Monoclinic HgScAlSe2Te2 from first principles

This crystal was derived from HgGa2Se2Te2 (C2; itself a constructed crystal) by replacing 50% of the Ga by Al in an ordered pattern, then replacing Ga by Sc.

The geometry is from HSE06 (VASP, 450 eV cutoff) under symmetry constraints. Single-point runs followed with G0W0@r2SCAN (VASP). Values from r2SCAN (VASP) follow a separate relaxation.

Computing times, on virtual CPUs of a shared Intel Xeon server
Method | k-points | One run
HSE06 (VASP) | 3×3×3 | 7.9 min on 8 CPUs
r2SCAN (VASP) | 5×5×6 | 3.6 min on 2 CPUs
SCAN (VASP) | 5×5×6 | 4.7 min on 2 CPUs
MS0 (VASP) | 5×5×6 | 3.9 min on 2 CPUs
G0W0@r2SCAN (VASP) | 3×3×4 | 80 min on 16 CPUs
evGW0@r2SCAN (VASP) | 2×2×3 | 17 min on 16 CPUs
One run is the wall time to compute the 7-atom cell from scratch, at fixed geometry with those k-points, plus any analysis of its bands, orbitals and charges, which differs between methods. Semilocal runs correct the energies, forces and stresses of HSE06 (VASP) for a coarse k-mesh, and a single run's time leaves them out.

The G0W0@r2SCAN gap is rough, as its basis and k-mesh aren't fully converged. Spin-orbit coupling is left out of the properties listed below, though the crystal holds Hg and Te. The HSE06 k-mesh is coarse, which can put its gap about 0.05 eV off.

The crystal is monoclinic (C2). Its primitive cell in POSCAR format:
HgScAlSe2Te2
1.0
4.192 -6.0282 -0.0175
4.192 6.0282 -0.0175
-4.1576 0 4.3867
Al Sc Se Te Hg
1 1 2 2 1
Direct
0.515 0.485 0
0.7384 0.2616 0.5
0.8684 0.6046 0.0106
0.3954 0.1316 0.9894
0.5834 0.8342 0.4576
0.1658 0.4166 0.5424
0.9966 0.0034 0

Sc has 2 Se at 2.58 and 2 Te at 2.80 Å; Al has 2 Se at 2.40 and 2 Te at 2.62 Å; Hg has 2 Se at 2.78 and 2 Te at 2.79 Å.

At 0 K, the machine-learned potential MACE-MPA-0+D3(BJ) finds no imaginary vibration in a supercell of 56 atoms.

Property | HSE06 | G0W0@r2SCAN | r2SCAN
Band gap (eV) | 1.57 | 1.88 | 1.12
Formation energy (eV/atom) | −0.854 | n/a | −0.837
Volume per atom (Å³) | 31.55 | n/a | 31.50
Harmonic-mean electron mass (m_e) | 0.242 | n/a | n/a
Harmonic-mean hole mass (m_e) | 1.02 | n/a | 1.11

In HSE06 the gap is indirect. The self-consistent evGW0@r2SCAN in the program VASP gives a band gap of 2.00 eV.